Relaxed structures: P4/nmm PaAs2(101) on R-3m TlBiTe2(0001)

2 cells of PaAs2(101) on 4 of TlBiTe2(0001), with [010] along [1-100]; the film is strained by −0.1% and −1.8% in the plane and +1.2% along its normal. The learned potential PET-MAD placed the film on the substrate, for up to three pairs of terminations. DFT then relaxed up to 6 Å on each side of the interface, with the rest of the substrate held and the rest of the film rigid, and the same atoms of each slab alone.

The interface (32 As, 12 Bi, 16 Pa, 24 Te and 12 Tl atoms), relaxed in r2SCAN+rVV10:
96
Lattice="-6.7973 -3.9244 0 4.5315 -7.8488 0 0 0 51.2" pbc="T T F"
Tl -0.006 -7.86 6.724
Tl -2.272 -3.936 6.724
Te -2.285 -9.164 8.589
Te -4.55 -5.24 8.589
Te 0.012 -5.229 8.6
Te -2.254 -1.305 8.6
Bi -2.292 -6.558 10.291
Bi -4.558 -2.633 10.291
Bi 2.251 -6.553 10.467
Bi -0.015 -2.629 10.467
Te 0 -7.849 12.163
Te -2.266 -3.924 12.163
Te 2.266 -3.924 12.163
Te 0 0 12.163
Tl -2.266 -9.157 14.295
Tl -4.532 -5.233 14.295
Tl 0 -5.232 14.295
Tl -2.266 -1.308 14.295
Te -2.266 -6.541 16.427
Te 2.266 -6.541 16.427
Te -4.532 -2.616 16.427
Te 0 -2.616 16.427
Bi 0 -7.849 18.196
Bi -2.266 -3.924 18.196
Bi 2.266 -3.924 18.196
Bi 0 0 18.196
Te -2.266 -9.157 19.966
Te -4.532 -5.233 19.966
Te 0 -5.232 19.966
Te -2.266 -1.308 19.966
Tl -2.266 -6.541 22.098
Tl 2.266 -6.541 22.098
Tl -4.532 -2.616 22.098
Tl 0 -2.616 22.098
Te 0.019 -7.839 24.239
Te -6.771 -3.929 24.209
Te 2.251 -3.932 24.23
Te -2.239 -3.911 24.267
Bi -2.211 -9.158 25.882
Bi -4.477 -5.276 25.864
Bi 2.31 -9.13 26.13
Bi 0.031 -5.245 26.177
Te 0 -10.42 27.713
Te -2.277 -6.613 27.744
Te 0.03 -2.611 27.825
Te 2.252 -6.548 27.909
Tl -2.246 -3.98 29.451
Tl 0.013 -8.029 29.676
As -5.2 -3.18 31.196
As -1.793 -1.226 31.174
As -3.377 -6.492 31.626
As 0.174 -4.448 31.625
Pa -1.87 -8.89 32.544
Pa 1.508 -6.94 32.532
Pa 0.662 -1.55 32.542
Pa -2.742 -3.516 32.597
As -1.269 -6.043 33.257
As 2.144 -4.086 33.292
As 0.534 -9.158 33.982
As 3.933 -7.202 33.967
As -4.26 -4.812 34.695
As -0.845 -2.84 34.692
As -2.483 -7.838 35.218
As 0.913 -5.88 35.209
Pa -1.025 -10.391 36.053
Pa 2.376 -8.429 36.051
Pa -1.801 -5.114 36.204
Pa 1.594 -3.152 36.213
As -0.343 -7.645 37.042
As 3.055 -5.682 37.042
As -3.114 -2.856 37.547
As 0.285 -0.894 37.547
As -3.361 -6.336 38.345
As 0.037 -4.374 38.345
As -1.595 -9.388 38.849
As 1.804 -7.426 38.849
Pa -4.679 -4.077 39.62
Pa -1.28 -2.114 39.62
Pa -0.937 -6.6 39.798
Pa 2.462 -4.638 39.798
As 0.509 -9.163 40.6
As 3.908 -7.201 40.6
As -2.255 -4.341 41.148
As 1.143 -2.378 41.148
As -2.523 -7.752 41.891
As 0.876 -5.79 41.891
As -0.673 -10.81 42.427
As 2.725 -8.848 42.427
Pa -0.073 -8.041 43.255
Pa 3.325 -6.079 43.255
Pa -3.847 -5.541 43.296
Pa -0.448 -3.579 43.296
As -3.409 -2.722 44.181
As -0.01 -0.76 44.181
As -1.351 -5.92 44.617
As 2.047 -3.957 44.617

The strained slab of P4/nmm PaAs2(101) alone (32 As and 16 Pa atoms), relaxed in r2SCAN+rVV10:
48
Lattice="-6.7973 -3.9244 0 4.5315 -7.8488 0 0 0 26.88" pbc="T T F"
As -5.205 -3.07 6.688
As -1.806 -1.108 6.688
As -3.341 -6.42 7.128
As 0.058 -4.457 7.128
Pa -2.745 -3.408 8.036
Pa 0.654 -1.446 8.036
Pa -1.875 -8.818 8.073
Pa 1.523 -6.856 8.073
As -1.251 -5.934 8.738
As 2.148 -3.972 8.738
As 0.539 -9.085 9.488
As 3.937 -7.123 9.488
As -4.251 -4.722 10.172
As -0.852 -2.759 10.172
As -2.487 -7.761 10.73
As 0.912 -5.798 10.73
Pa -1.023 -10.314 11.56
Pa 2.375 -8.352 11.56
Pa -1.807 -5.029 11.697
Pa 1.592 -3.067 11.697
As -0.349 -7.562 12.543
As 3.05 -5.6 12.543
As -3.12 -2.773 13.047
As 0.279 -0.811 13.047
As -3.367 -6.253 13.845
As 0.032 -4.291 13.845
As -1.6 -9.305 14.35
As 1.799 -7.343 14.35
Pa -4.684 -3.994 15.12
Pa -1.286 -2.032 15.12
Pa -0.942 -6.518 15.299
Pa 2.456 -4.556 15.299
As 0.504 -9.08 16.101
As 3.903 -7.118 16.101
As -2.261 -4.258 16.648
As 1.138 -2.296 16.648
As -2.528 -7.669 17.391
As 0.87 -5.707 17.391
As -0.679 -10.728 17.927
As 2.72 -8.766 17.927
Pa -0.079 -7.958 18.755
Pa 3.32 -5.996 18.755
Pa -3.852 -5.458 18.796
Pa -0.454 -3.496 18.796
As -3.414 -2.64 19.682
As -0.016 -0.677 19.682
As -1.357 -5.837 20.117
As 2.042 -3.875 20.117
